Relaxed structures: Ti4CuBi2

Films of Ti4CuBi2 with (101) faces were cut to different thicknesses. Each has the bulk's composition, and bare surfaces. Indices refer to the conventional cell of the ordered crystal (I4/mcm). The in-plane lattice was held at the bulk's, and all atoms relaxed.

The (101) surface of Ti4CuBi2 (I4/mcm), 4.4 Å film, relaxed in r2SCAN:
14
Lattice="7.9015 0.0039 0 -0.7393 7.8669 0 0 0 16.6339" pbc="T T F"
Bi 1.458 3.113 6.353
Bi 4.686 0.606 6.714
Ti 2.357 5.857 7.11
Cu 0.014 6.78 7.34
Ti 5.498 6.142 7.464
Ti 7.349 1.313 7.72
Ti 2.192 0.878 8.072
Ti 0.04 4.284 8.562
Ti 2.785 3.853 8.914
Ti 3.896 6.891 9.169
Cu 1.479 6.249 9.294
Ti 7.037 7.176 9.524
Bi 5.448 4.561 9.92
Bi 0.774 2.05 10.281

The (101) surface of Ti4CuBi2 (I4/mcm), 4.4 Å film, relaxed in PBEsol:
14
Lattice="7.8083 0 0 -0.7345 7.7737 0 0 0 16.6339" pbc="T T F"
Bi 1.511 3.017 6.309
Bi 4.597 0.722 6.863
Ti 2.412 5.801 7.17
Cu 0.03 6.708 7.284
Ti 5.411 6.061 7.436
Ti 7.262 1.367 7.774
Ti 2.118 0.828 8.214
Ti 0.086 4.273 8.419
Ti 2.75 3.734 8.86
Ti 3.866 6.813 9.198
Cu 1.438 6.166 9.35
Ti 6.866 7.073 9.464
Bi 5.415 4.379 9.771
Bi 0.692 2.083 10.325

The (101) surface of Ti4CuBi2 (I4/mcm), 6.5 Å film, relaxed in r2SCAN:
21
Lattice="7.9015 0.0039 0 -0.7393 7.8669 0 0 0 18.813" pbc="T T F"
Bi 2.106 3.046 6.601
Ti 5.995 6.236 6.766
Cu 0.387 6.917 7.244
Ti -0.054 1.302 7.344
Ti 2.666 5.783 7.373
Bi 5.01 0.458 7.458
Ti 0.029 4.408 8.054
Ti 2.412 0.854 8.669
Bi 5.055 4.498 8.741
Ti 6.634 7.093 9.241
Cu 1.227 6.297 9.407
Ti 2.251 3.888 9.572
Bi -0.185 2.071 10.072
Ti 3.599 6.968 10.144
Ti 7.361 4.931 10.759
Bi 3.699 1.651 11.355
Ti 0.581 7.681 11.44
Ti 4.276 4.556 11.469
Cu 1.924 5.519 11.569
Ti 1.458 3.171 12.047
Bi 5.809 6.87 12.212

The (101) surface of Ti4CuBi2 (I4/mcm), 6.5 Å film, relaxed in PBEsol:
21
Lattice="7.8083 0 0 -0.7345 7.7737 0 0 0 18.813" pbc="T T F"
Bi 2.106 2.996 6.624
Ti 5.876 6.202 6.812
Cu 0.392 6.859 7.241
Ti -0.106 1.303 7.361
Ti 2.66 5.7 7.387
Bi 4.898 0.523 7.495
Ti 0.03 4.361 8.079
Ti 2.336 0.867 8.732
Bi 4.99 4.388 8.731
Ti 6.545 7.018 9.244
Cu 1.214 6.226 9.407
Ti 2.235 3.834 9.569
Bi 7.572 2.039 10.082
Ti 3.582 6.839 10.081
Ti 7.277 4.872 10.734
Bi 3.732 1.584 11.318
Ti 0.554 7.616 11.426
Ti 4.244 4.449 11.452
Cu 1.921 5.468 11.572
Ti 1.486 3.091 12.001
Bi 5.722 6.811 12.189

The (101) surface of Ti4CuBi2 (I4/mcm), 10.9 Å film, relaxed in r2SCAN:
35
Lattice="7.9015 0.0039 0 -0.7393 7.8669 0 0 0 23.1714" pbc="T T F"
Bi 2.137 3.101 6.628
Ti 6.02 6.126 6.77
Ti -0.021 1.286 7.24
Cu 0.394 6.869 7.24
Bi 5.07 0.421 7.407
Ti 2.728 5.8 7.428
Ti -0.012 4.379 8.118
Ti 2.424 0.808 8.567
Bi 5.085 4.515 8.87
Ti 6.639 7.165 9.189
Cu 1.169 6.241 9.423
Ti 2.274 3.863 9.611
Bi -0.045 2.05 9.941
Ti 3.547 6.905 10.083
Ti 7.366 4.822 10.887
Bi 3.768 1.685 11.09
Ti 0.626 7.78 11.443
Cu 1.885 5.528 11.586
Ti 4.246 4.486 11.728
Bi 5.784 7.045 12.081
Ti 1.407 3.051 12.284
Ti 3.1 7.312 13.088
Bi 6.506 3.283 13.23
Ti 0.191 5.758 13.56
Cu 2.662 4.882 13.749
Ti 3.808 2.547 13.983
Bi 1.315 0.751 14.301
Ti 5.037 5.625 14.605
Ti 0.92 3.531 15.053
Ti 2.077 6.393 15.743
Bi 5.142 0.356 15.764
Ti 5.743 3.235 15.931
Cu 3.361 4.169 15.932
Ti 2.831 1.833 16.401
Bi 7.347 5.554 16.543

The (101) surface of Ti4CuBi2 (I4/mcm), 10.9 Å film, relaxed in PBEsol:
35
Lattice="7.8083 0 0 -0.7345 7.7737 0 0 0 23.1714" pbc="T T F"
Bi 2.158 3.064 6.678
Ti 5.89 6.062 6.816
Cu 0.382 6.796 7.239
Ti -0.029 1.287 7.272
Bi 4.992 0.49 7.467
Ti 2.723 5.746 7.472
Ti -0.021 4.331 8.138
Ti 2.37 0.8 8.617
Bi 5.011 4.416 8.892
Ti 6.539 7.07 9.199
Cu 1.143 6.172 9.431
Ti 2.234 3.813 9.624
Bi -0.088 2.023 9.966
Ti 3.513 6.812 10.08
Ti 7.267 4.758 10.889
Bi 3.751 1.664 11.088
Ti 0.617 7.696 11.449
Cu 1.863 5.465 11.586
Ti 4.202 4.433 11.722
Bi 5.711 6.987 12.084
Ti 1.386 3.005 12.282
Ti 3.049 7.233 13.092
Bi 6.429 3.198 13.205
Ti 0.184 5.678 13.547
Cu 2.635 4.814 13.741
Ti 3.757 2.497 13.973
Bi 1.257 0.726 14.28
Ti 4.981 5.53 14.554
Ti 0.912 3.482 15.033
Bi 5.159 0.338 15.704
Ti 2.062 6.347 15.699
Ti 5.69 3.188 15.899
Cu 3.329 4.115 15.932
Ti 2.814 1.756 16.356
Bi 7.254 5.532 16.494
